Relaxed surfaces of CaFe2O4 (Pnma)

Miller indices refer to the conventional cell with roughly a = 9.2 Å, b = 3.0 Å, c = 10.7 Å. A slab's termination, or an adsorbate's site, needn't be the most stable one. Unless it was free, the lattice is the bulk crystal's, which may come from another functional.

A (112) slab (20 Ca, 40 Fe and 80 O atoms), relaxed in r2SCAN+U:
140
Lattice="9.7103 0 0 1.8801 12.156 0 0 0 27.5701" pbc="T T F"
O 6.975 8.614 7.583
Ca 5.331 7.115 7.842
O 7.23 5.738 7.923
O 1.994 9.421 7.95
O 2.618 2.352 7.976
O 9.753 7.145 7.955
O 3.788 11.83 8.118
Ca 9.473 4.862 8.202
O 4.471 4.963 8.348
O 7.923 3.07 8.487
Fe 6.269 4.183 8.568
Fe 1.12 1.306 8.741
Fe 8.066 7.343 8.735
Fe 1.723 7.649 8.673
Fe 7.205 10.099 8.652
Fe 3.584 10.107 8.817
O 8.162 11.759 8.754
Ca 3.933 0.699 8.867
Fe 2.865 3.965 8.905
O 5.463 2.339 9.002
Fe 7.222 1.358 9.083
O 1.918 5.679 9.315
Ca 10.214 10.432 9.257
O 9.036 0.549 9.356
O 3.661 8.029 9.361
O 0.839 3.182 9.588
O 5.583 10.289 9.644
O 8.227 9.082 9.899
O 6.27 7.187 10.052
O 8.811 5.878 10.357
O 10.785 8.158 10.443
O 1.901 0.91 10.52
O 6.336 4.43 10.505
Ca 4.268 6.028 10.455
O 2.729 10.486 10.524
Ca 8.616 3.48 10.776
O 3.469 3.618 10.778
Fe 5.293 2.766 10.963
O 7.066 1.677 11.062
Fe 10.635 6.151 11.096
Fe 6.352 8.861 11.061
Fe 0.075 0.068 11.191
Fe 1.712 2.699 11.34
Fe 2.826 8.641 11.325
O 4.552 0.912 11.423
Fe 7.146 5.976 11.443
Ca 4.85 11.396 11.648
Fe 8.159 12.092 11.739
O 9.964 11.25 11.771
O 0.985 4.399 12.035
O 2.684 6.694 12.017
Ca 9.251 8.903 11.977
O 9.668 1.837 12.11
O 4.668 8.904 12.14
O 7.187 10.421 12.086
O 7.23 7.697 12.462
O 5.308 5.83 12.583
O 7.861 4.594 12.905
O 5.37 3.081 12.955
Ca 3.3 4.629 13.007
O 9.838 6.801 12.951
O 1.854 9.118 13.005
O 2.831 11.693 12.982
O 2.526 2.269 13.268
Ca 7.707 2.177 13.363
Fe 4.348 1.484 13.471
O 6.137 0.41 13.623
Fe 5.435 7.528 13.586
Fe 9.709 4.871 13.709
Fe 10.769 10.836 13.686
Fe 0.822 1.32 13.884
Fe 1.882 7.285 13.861
O 5.453 11.746 13.947
Fe 6.155 4.628 13.984
Fe 7.242 10.672 14.1
Ca 3.884 9.979 14.207
O 9.064 9.887 14.302
O 8.76 0.463 14.588
O 9.737 3.038 14.565
O 1.753 5.355 14.619
Ca 8.29 7.527 14.563
O 6.22 9.075 14.615
O 3.73 7.562 14.666
O 6.283 6.326 14.987
O 4.361 4.459 15.108
O 6.922 3.253 15.43
O 4.403 1.735 15.484
O 10.605 7.757 15.535
O 1.922 10.319 15.46
Ca 2.34 3.253 15.594
O 8.907 5.462 15.553
Fe 3.431 0.064 15.831
O 1.626 0.906 15.799
Ca 6.741 0.76 15.923
Fe 4.445 6.18 16.127
O 7.038 11.244 16.147
Fe 8.764 3.515 16.246
Fe 9.878 9.457 16.23
Fe 11.516 12.088 16.38
Fe 5.238 3.295 16.509
Fe 0.956 6.005 16.474
O 4.524 10.479 16.508
Fe 6.297 9.39 16.607
O 8.121 8.538 16.792
Ca 2.974 8.676 16.794
O 8.862 1.67 17.046
O 9.69 11.246 17.05
O 0.805 3.998 17.127
Ca 7.322 6.129 17.115
O 5.255 7.726 17.065
O 2.779 6.278 17.213
O 5.321 4.969 17.518
O 3.364 3.074 17.671
O 6.008 1.867 17.926
O 10.752 8.974 17.982
O 7.929 4.127 18.209
O 2.554 11.607 18.215
Ca 1.376 1.724 18.313
O 9.672 6.477 18.255
Fe 4.369 10.798 18.487
O 6.127 9.817 18.568
Fe 8.726 8.191 18.665
Ca 7.657 11.457 18.703
O 3.428 0.397 18.816
Fe 8.007 2.049 18.753
Fe 3.525 4.813 18.836
Fe 10.47 10.851 18.829
Fe 4.386 2.057 18.918
Fe 9.867 4.507 18.897
Fe 5.321 7.973 19.002
O 3.667 9.086 19.084
O 7.119 7.193 19.222
Ca 2.117 7.294 19.368
O 7.803 0.326 19.452
O 9.596 2.735 19.62
O 1.838 5.011 19.615
O 4.36 6.418 19.647
O 8.972 9.804 19.594
Ca 6.259 5.041 19.728
O 4.615 3.542 19.987

A (101) slab (8 Ca, 16 Fe and 32 O atoms), relaxed in r2SCAN+U:
56
Lattice="3.0213 0 0 0 14.1405 0 0 0 29.6195" pbc="T T F"
O 2.266 12.28 7.76
O 2.266 8.859 7.987
Fe 0.755 13.512 8.261
Ca 0.755 10.553 8.351
O 2.266 0.654 8.729
Fe 2.266 7.657 9.254
O 2.266 5.722 9.461
Fe 0.755 4.564 10.037
O 0.755 12.987 10.128
Ca 0.755 1.292 10.38
O 2.266 3.229 10.422
O 2.266 10.494 10.36
O 0.755 7.945 10.533
Fe 2.266 12.414 11.19
Fe 0.755 9.798 11.53
O 0.755 5.001 11.917
Ca 2.266 6.804 12.051
O 2.266 0.043 12.228
O 0.755 11.599 12.407
Fe 2.266 3.642 12.549
O 2.266 9.206 12.747
O 0.755 2.433 12.871
Fe 0.755 0.467 13.502
O 0.755 7.182 13.746
Ca 2.266 11.368 14.155
O 2.266 4.496 14.387
Fe 2.266 8.411 14.531
O 2.266 1.097 14.819
O 0.755 13.043 14.8
Fe 0.755 5.73 15.088
O 0.755 9.645 15.232
Ca 0.755 2.772 15.464
O 2.266 6.958 15.873
Fe 2.266 13.674 16.117
O 2.266 11.707 16.748
O 0.755 4.934 16.872
Fe 0.755 10.499 17.07
O 2.266 2.542 17.212
O 0.755 14.098 17.392
Ca 0.755 7.336 17.569
O 2.266 9.139 17.703
Fe 2.266 4.342 18.09
Fe 0.755 1.727 18.43
O 2.266 6.195 19.087
O 0.755 10.912 19.197
Ca 2.266 12.848 19.239
O 0.755 3.647 19.259
O 2.266 1.154 19.492
Fe 2.266 9.577 19.582
O 0.755 8.418 20.158
Fe 0.755 6.484 20.365
O 0.755 13.486 20.89
Ca 2.266 3.588 21.269
Fe 2.266 0.628 21.359
O 0.755 5.281 21.633
O 0.755 1.861 21.86

A (013) slab (20 Ca, 40 Fe and 80 O atoms), relaxed in r2SCAN+U:
140
Lattice="9.2283 0 0 0 14.0337 0 0 0 28.7261" pbc="T T F"
O 4.385 10.851 7.566
Fe 5.143 9.568 8.68
Fe 4.034 12.082 8.937
Ca 6.671 5.863 9.033
O 6.427 8.231 9.143
Ca 7.126 12.748 9.063
O 4.623 13.828 9.236
O 7.186 0.952 9.363
O 5.851 3.647 9.425
O 8.101 10.649 9.364
O 4.431 6.11 9.524
O 0.17 13.146 9.524
Fe 5.487 1.645 9.682
Fe 8.326 8.726 9.733
O 8.774 6.803 9.778
O 0.766 1.97 9.866
O 3.811 8.832 9.869
O 5.391 11.081 9.908
Fe 0.631 11.345 9.981
Ca 2.358 0.397 10.128
Fe 3.997 4.296 10.063
Ca 2.06 7.16 10.054
O 0.987 9.277 10.133
O 3.656 2.3 10.182
O 2.64 11.773 10.232
O 2.105 4.742 10.443
Fe 8.668 0.72 10.518
Fe 5.08 7.497 10.757
Fe 0.899 3.376 11.072
Fe 3.954 10.302 11.253
Ca 6.894 3.688 11.448
O 6.512 6.165 11.463
Ca 6.953 10.768 11.513
O 7.225 13.112 11.552
O 5.753 1.585 11.689
O 8.056 8.701 11.67
Fe 8.455 6.636 11.756
O 4.508 4.186 11.936
O 0.193 11.25 11.866
O 8.469 2.08 12.007
O 5.329 9.073 12.048
O 8.981 4.725 12.076
Fe 0.768 9.323 12.145
Fe 5.423 13.64 12.107
O 0.774 13.952 12.077
Fe 3.901 2.266 12.221
O 3.85 6.891 12.168
O 1.072 7.305 12.331
O 3.56 0.276 12.374
O 4.761 11.782 12.371
O 1.981 2.793 12.633
O 2.657 9.835 12.638
Ca 2.31 5.34 12.685
Ca 2.362 12.383 12.665
Fe 8.619 12.725 12.925
Fe 5.279 5.596 13.071
Fe 0.591 1.429 13.324
Fe 3.993 8.372 13.493
Ca 6.963 8.722 13.73
Ca 6.898 1.774 13.755
O 6.573 4.223 13.833
O 8.121 6.678 13.879
O 7.263 11.253 13.865
O 5.714 13.749 14.045
Fe 8.485 4.688 14.098
O 0.176 9.281 14.087
O 4.431 2.225 14.167
O 8.489 0.134 14.272
O 5.377 7.114 14.336
Fe 5.328 11.68 14.314
Fe 0.714 7.419 14.412
O 0.762 11.985 14.39
O 3.875 4.931 14.454
Fe 3.871 0.377 14.629
O 9.045 2.84 14.56
O 4.79 9.819 14.639
O 1.1 5.35 14.681
O 3.507 12.421 14.847
O 1.959 0.843 14.893
O 2.649 7.846 14.861
Ca 2.284 3.291 14.971
Ca 2.349 10.377 14.996
Fe 8.607 10.727 15.233
Fe 5.205 3.636 15.402
Fe 0.665 13.503 15.655
Fe 4.005 6.374 15.801
Ca 6.924 13.76 16.041
O 6.595 2.273 16.093
Ca 6.976 6.716 16.061
O 7.271 9.264 16.088
O 8.174 4.789 16.353
O 0.146 7.317 16.355
O 5.686 11.794 16.395
Fe 8.515 2.799 16.505
O 4.367 0.34 16.65
O 5.388 5.147 16.649
Fe 0.808 5.46 16.619
Fe 5.383 9.777 16.581
O 8.464 12.208 16.558
O 3.855 2.985 16.719
O 0.715 10.026 16.678
O 9.122 0.879 16.79
O 4.807 7.849 16.86
O 1.139 3.481 17.037
Fe 3.841 12.463 16.97
O 3.442 10.398 17.056
O 2.611 5.988 17.174
Ca 2.338 8.331 17.213
Ca 2.28 1.378 17.278
O 1.897 12.934 17.263
Fe 8.568 8.797 17.473
Fe 5.513 1.69 17.654
Fe 0.466 11.602 17.969
Fe 4.054 4.345 18.208
O 6.72 0.323 18.283
O 8.27 2.765 18.544
O 7.254 7.326 18.494
Ca 6.972 4.668 18.598
O 5.602 9.822 18.593
Fe 8.611 0.769 18.663
Fe 5.245 7.754 18.745
Ca 6.674 11.939 18.672
O 0.776 8.018 18.818
O 5.38 3.096 18.86
O 8.425 10.267 18.857
O 4.16 12.297 18.948
Fe 0.872 3.421 19.044
Fe 3.712 10.373 18.993
O 4.784 5.953 19.202
O 9.045 12.99 19.202
O 1.236 1.419 19.302
O 2.572 4.114 19.363
O 3.486 8.45 19.363
O 0.009 5.272 19.49
O 1.813 10.868 19.583
Ca 2.512 6.351 19.663
Ca 2.057 13.236 19.693
Fe 8.648 7.017 19.789
Fe 0.529 9.532 20.046
O 9 8.248 21.16

A (201) slab (12 Ca, 24 Fe and 48 O atoms, net moment 0.2 μB), relaxed in r2SCAN+U:
84
Lattice="3.0213 0 0 0 23.3308 0 0 0 29.1686" pbc="T T F"
O 0.755 0.678 7.758
Fe 2.266 23.022 8.528
O 2.266 10.606 8.651
Ca 0.755 2.522 8.956
O 2.266 4.384 9.097
O 2.266 7.093 9.057
Fe 0.755 5.802 9.225
O 0.755 21.83 9.238
Fe 2.266 9.042 9.43
Ca 0.755 12.156 9.539
O 2.266 14.011 9.495
O 0.755 16.967 9.476
O 2.266 1.017 10.077
Fe 0.755 15.079 10.22
Fe 2.266 17.673 10.476
O 0.755 8.901 10.736
Ca 2.266 20.889 10.779
O 0.755 5.658 11.163
O 0.755 18.992 11.279
Fe 0.755 0.864 11.428
O 0.755 2.985 11.375
O 2.266 11.402 11.357
Fe 2.266 4.219 11.487
O 2.266 16.052 11.462
Ca 2.266 7.365 11.826
O 0.755 13.872 11.89
O 0.755 22.328 12.009
Fe 0.755 10.381 12.25
Fe 2.266 13.008 12.724
O 2.266 1.079 12.813
O 2.266 9.411 13.227
Ca 0.755 15.968 13.203
O 2.266 4.435 13.448
Fe 0.755 19.131 13.38
O 2.266 20.468 13.418
Fe 2.266 22.441 13.447
O 0.755 7.159 13.581
O 0.755 11.805 13.624
O 2.266 17.75 13.665
Ca 0.755 2.431 13.985
O 2.266 14.285 14.347
Fe 0.755 5.392 14.493
Fe 2.266 8.099 14.676
O 0.755 22.537 14.822
Ca 2.266 11.06 15.184
O 2.266 1.686 15.544
O 0.755 19.071 15.504
O 2.266 6.331 15.587
O 0.755 9.056 15.72
Fe 0.755 14.38 15.721
O 0.755 16.354 15.751
Fe 2.266 17.69 15.789
O 0.755 4.079 15.942
Ca 2.266 20.853 15.966
Fe 0.755 0.482 16.445
O 0.755 12.411 16.356
Fe 2.266 3.109 16.919
O 2.266 14.494 17.159
Ca 0.755 6.125 17.343
O 2.266 22.95 17.279
Fe 0.755 9.272 17.682
Fe 2.266 12.627 17.741
O 0.755 20.769 17.707
O 0.755 2.089 17.812
O 2.266 10.505 17.793
O 2.266 17.83 17.89
O 2.266 7.832 18.005
O 2.266 4.59 18.433
Ca 0.755 15.932 18.39
Fe 0.755 19.148 18.692
Fe 2.266 21.742 18.949
O 0.755 12.474 19.092
Ca 2.266 1.335 19.63
Fe 0.755 4.448 19.738
O 2.266 19.855 19.692
O 0.755 22.81 19.674
Fe 2.266 7.688 19.943
O 2.266 14.992 19.931
O 0.755 6.398 20.112
O 0.755 9.107 20.071
Ca 2.266 10.969 20.213
O 0.755 2.885 20.518
Fe 0.755 13.799 20.641
O 2.266 12.813 21.41

A (302) slab (16 Ca, 32 Fe and 64 O atoms, net moment 0.2 μB), relaxed in r2SCAN+U:
112
Lattice="3.0213 0 0 0 37.0643 0 0 0 27.8287" pbc="T T F"
O 2.266 33.138 7.526
O 0.755 23.267 7.888
O 2.266 36.57 7.967
Ca 0.755 34.771 8.202
O 2.266 29.738 8.391
Fe 2.266 31.706 8.522
Fe 0.755 0.643 8.691
Fe 0.755 28.489 8.731
Fe 2.266 22.378 8.761
O 2.266 27.065 8.805
Ca 0.755 25.213 8.896
O 2.266 1.81 9.369
O 0.755 21.281 9.608
O 0.755 31.757 9.834
O 2.266 10.079 10.229
O 0.755 16.57 10.215
O 2.266 23.842 10.18
O 2.266 34.328 10.15
O 0.755 36.843 10.421
O 2.266 13.581 10.562
O 0.755 28.599 10.669
Ca 0.755 11.67 10.931
Ca 0.755 2.23 11.118
Fe 2.266 17.321 11.13
Ca 2.266 30.376 11.113
O 2.266 6.676 11.174
Fe 2.266 8.65 11.247
Fe 0.755 14.677 11.157
Ca 2.266 20.555 11.233
O 0.755 25.966 11.235
Fe 2.266 27.21 11.16
Fe 0.755 33.434 11.152
Fe 2.266 36.107 11.355
Fe 0.755 5.434 11.526
Fe 0.755 23.839 11.549
O 2.266 4.039 11.581
O 0.755 18.732 11.922
O 2.266 32.594 12.241
O 2.266 15.833 12.273
O 0.755 22.061 12.354
O 0.755 35.022 12.361
O 0.755 8.682 12.527
O 2.266 0.58 12.705
O 2.266 11.219 12.805
O 2.266 24.224 12.89
O 0.755 30.406 12.87
O 0.755 13.708 12.956
O 2.266 27.684 13.076
O 0.755 5.472 13.472
Fe 2.266 22.34 13.804
Ca 0.755 25.767 13.824
Fe 2.266 31.478 13.838
O 0.755 2.808 13.877
Fe 2.266 4.088 13.915
Ca 2.266 7.323 13.864
Fe 0.755 10.294 13.918
Fe 2.266 12.883 13.91
Fe 0.755 19.09 13.914
Fe 0.755 0.838 14.025
Ca 0.755 15.855 13.964
O 2.266 20.37 13.951
Fe 0.755 28.765 13.99
Ca 2.266 34.475 14.004
O 2.266 17.706 14.357
O 0.755 32.558 14.753
O 2.266 9.47 14.873
O 0.755 36.018 14.938
O 0.755 11.959 15.024
O 2.266 29.836 14.958
O 0.755 22.598 15.124
O 2.266 14.496 15.302
O 2.266 1.117 15.475
O 2.266 25.22 15.468
O 0.755 7.345 15.556
O 0.755 27.648 15.587
O 2.266 4.446 15.907
O 0.755 19.139 16.248
Fe 2.266 17.744 16.303
Fe 2.266 36.403 16.28
Fe 0.755 24.136 16.474
Ca 0.755 2.623 16.596
Fe 0.755 14.527 16.582
O 2.266 34.276 16.593
Fe 0.755 5.857 16.699
Fe 2.266 8.501 16.672
O 0.755 16.502 16.655
Ca 2.266 20.948 16.711
Fe 2.266 26.808 16.677
Ca 0.755 29.866 16.716
Fe 0.755 33.032 16.669
Ca 2.266 11.508 16.898
O 2.266 31.643 17.16
O 0.755 9.597 17.267
O 2.266 23.399 17.407
O 2.266 6.608 17.613
O 0.755 13.098 17.6
O 0.755 36.4 17.649
O 0.755 25.914 17.679
O 2.266 28.485 17.995
O 2.266 1.897 18.221
O 0.755 21.368 18.46
Ca 2.266 35.029 18.932
O 0.755 33.177 19.024
Fe 0.755 0.8 19.068
Fe 2.266 22.534 19.138
Fe 2.266 31.753 19.098
Fe 0.755 28.537 19.306
O 0.755 30.505 19.438
Ca 2.266 25.471 19.626
O 0.755 23.672 19.862
O 2.266 36.975 19.941
O 0.755 27.104 20.303

A (210) slab (20 Ca, 40 Fe and 80 O atoms), relaxed in r2SCAN+U:
140
Lattice="10.714 0 0 0 11.0307 0 0 0 27.6046" pbc="T T F"
O 5.748 0.368 7.537
O 10.323 5.883 7.537
Ca 6.469 2.462 7.925
Ca 9.603 7.977 7.925
O 2.479 5.14 8.037
O 2.878 10.655 8.037
O 4.026 2.728 8.066
O 1.331 8.243 8.066
O 6.182 4.677 8.413
O 9.889 10.192 8.413
Fe 4.222 4.648 8.511
Fe 1.135 10.164 8.511
Fe 4.123 0.855 8.678
Fe 9.577 4.615 8.655
Fe 1.234 6.371 8.678
Fe 6.495 10.13 8.655
O 8.837 2.824 8.841
O 7.234 8.339 8.841
O 0.714 1.181 8.99
Ca 1.893 3.09 9.023
O 4.643 6.697 8.99
Ca 3.464 8.605 9.023
Fe 9.5 0.98 9.13
Fe 6.571 6.496 9.13
O 7.731 0.201 9.588
O 8.34 5.716 9.588
O 0.28 4.917 9.913
O 5.077 10.432 9.913
O 5.741 2.184 10.092
O 10.33 7.7 10.092
O 3.049 1.415 10.451
O 3.709 4.366 10.461
O 2.308 6.931 10.451
O 1.648 9.882 10.461
Ca 7.037 3.957 10.626
Ca 9.034 9.473 10.626
Fe 1.21 0.802 10.924
Fe 4.147 6.317 10.924
Fe 6.486 0.674 11.09
O 9.896 0.683 11.083
O 6.175 6.199 11.083
Fe 9.585 6.189 11.09
Fe 4.271 2.671 11.394
Fe 1.086 8.186 11.394
O 0.785 2.72 11.512
O 4.572 8.235 11.512
Fe 9.55 2.586 11.8
Ca 1.679 4.856 11.756
Fe 6.522 8.102 11.8
Ca 3.678 10.371 11.756
O 7.724 1.905 12.055
O 8.968 4.463 12.112
O 8.347 7.42 12.055
O 7.103 9.978 12.112
O 5.105 1.136 12.487
O 0.252 6.651 12.487
O 5.645 3.826 12.574
O 10.426 9.341 12.574
O 1.754 0.476 12.955
O 3.043 3.067 13.013
O 3.603 5.991 12.955
O 2.314 8.583 13.013
Ca 9.068 0.065 13.248
Ca 7.003 5.58 13.248
Fe 1.25 2.353 13.453
Fe 4.107 7.868 13.453
Fe 6.48 2.291 13.626
Fe 9.591 7.806 13.626
O 9.944 2.244 13.659
O 6.127 7.759 13.659
O 0.77 4.376 13.945
O 4.587 9.892 13.945
Fe 4.234 4.329 13.979
Fe 1.123 9.845 13.979
Fe 9.464 4.268 14.151
Fe 6.607 9.783 14.151
Ca 3.711 1.04 14.357
Ca 1.646 6.556 14.357
O 7.111 0.629 14.65
O 7.671 3.553 14.591
O 8.96 6.145 14.65
O 8.4 9.068 14.591
O 5.069 2.795 15.03
O 0.288 8.31 15.03
O 5.609 5.485 15.118
O 10.462 11 15.118
O 1.746 2.157 15.493
O 2.99 4.716 15.55
O 3.611 7.673 15.493
O 2.367 10.231 15.55
Ca 9.035 1.764 15.849
Fe 1.165 4.034 15.805
Ca 7.036 7.28 15.849
Fe 4.193 9.549 15.805
O 9.929 3.9 16.093
O 6.142 9.416 16.093
Fe 6.443 3.949 16.211
Fe 9.628 9.465 16.211
Fe 1.129 0.431 16.515
O 4.539 0.422 16.522
O 0.818 5.937 16.522
Fe 4.228 5.946 16.515
Fe 6.567 0.303 16.681
Fe 9.504 5.818 16.681
Ca 3.677 2.663 16.979
Ca 1.68 8.178 16.979
O 7.005 2.254 17.144
O 9.066 7.769 17.144
O 7.665 5.205 17.154
O 8.406 10.72 17.154
O 4.973 4.436 17.513
O 0.384 9.951 17.513
O 10.434 1.704 17.692
O 5.637 7.219 17.692
O 2.374 0.904 18.016
O 2.983 6.42 18.016
Fe 4.143 0.125 18.475
Fe 1.214 5.64 18.475
Ca 8.821 3.53 18.582
O 10 5.439 18.614
Ca 7.25 9.046 18.582
O 6.071 10.954 18.614
O 1.877 3.797 18.763
O 3.48 9.312 18.763
Fe 9.48 0.25 18.926
Fe 1.137 2.005 18.95
Fe 6.591 5.765 18.926
Fe 4.22 7.521 18.95
Fe 6.492 1.972 19.093
Fe 9.579 7.487 19.093
O 4.532 1.943 19.191
O 0.825 7.459 19.191
O 6.688 3.892 19.539
O 9.383 9.408 19.539
O 8.235 1.481 19.567
O 7.836 6.996 19.567
Ca 4.246 4.159 19.679
Ca 1.111 9.674 19.679
O 0.391 0.737 20.067
O 4.966 6.253 20.067

A (001) slab (4 Ca, 8 Fe and 16 O atoms), relaxed in r2SCAN+U with the first 12 atoms held:
28
Lattice="3.0213 0 0 0 9.2283 0 0 0 25.0379" pbc="T T F"
O 2.266 5.373 10.63
Fe 2.266 0.756 10.965
Fe 0.755 4.002 11.043
Ca 0.755 6.98 11.496
O 2.266 2.701 11.59
O 0.755 0.222 12.171
O 0.755 4.837 12.867
O 2.266 7.315 13.448
Ca 0.755 2.365 13.542
Fe 0.755 8.616 13.995
Fe 2.266 5.371 14.073
O 2.266 0.758 14.408
O 2.266 0.053 7.641
Ca 2.266 2.187 8.325
O 0.755 6.579 8.279
Fe 0.755 8.533 8.592
O 0.755 3.964 8.715
Fe 2.266 5.454 8.691
O 0.755 1.248 9.686
O 2.266 8.175 10.149
O 2.266 3.561 14.889
O 0.755 5.863 15.352
Fe 2.266 0.84 16.347
O 0.755 8.578 16.323
Fe 0.755 3.919 16.446
Ca 2.266 6.801 16.713
O 0.755 1.965 16.759
O 2.266 4.668 17.397

A (100) slab (8 Ca, 16 Fe and 32 O atoms), relaxed in r2SCAN+U:
56
Lattice="3.0213 0 0 0 10.714 0 0 0 33.3601" pbc="T T F"
Ca 0.755 3.62 7.79
O 2.266 1.957 7.958
O 2.266 5.258 8.359
O 0.755 9.94 8.96
Fe 0.755 1.133 9.067
Fe 0.755 6.48 9.119
O 2.266 7.605 9.568
O 0.755 3.121 10.04
Fe 2.266 9.511 10.15
O 2.266 0.806 10.485
Fe 2.266 4.196 10.674
O 0.755 5.614 10.86
O 0.755 8.956 11.64
Ca 2.266 7.111 12.023
Ca 0.755 1.584 12.081
O 2.266 3.584 12.501
O 2.266 0.258 13.263
O 0.755 6.116 13.603
Fe 0.755 9.578 13.554
Fe 0.755 4.125 13.82
O 2.266 8.368 14.13
O 0.755 2.315 14.615
Fe 2.266 6.547 14.972
Fe 2.266 1.098 15.13
O 2.266 4.551 15.154
O 0.755 10.437 15.461
O 0.755 7.088 16.271
Ca 2.266 9.038 16.579
Ca 0.755 3.681 16.781
O 2.266 1.731 17.089
O 2.266 5.08 17.899
Fe 0.755 6.455 18.23
O 0.755 9.908 18.206
Fe 0.755 1.19 18.388
O 2.266 7.672 18.745
O 0.755 3.011 19.23
Fe 2.266 9.482 19.54
O 2.266 0.759 19.757
Fe 2.266 4.221 19.806
O 0.755 5.615 20.097
O 0.755 8.941 20.859
Ca 0.755 1.754 21.337
Ca 2.266 6.941 21.279
O 2.266 3.599 21.72
O 2.266 0.257 22.5
Fe 0.755 9.553 22.686
O 0.755 6.163 22.875
Fe 0.755 4.154 23.21
O 2.266 8.478 23.32
O 0.755 2.248 23.793
Fe 2.266 1.123 24.241
Fe 2.266 6.49 24.293
O 2.266 4.583 24.401
O 0.755 10.615 25.002
O 0.755 7.314 25.403
Ca 2.266 8.977 25.57
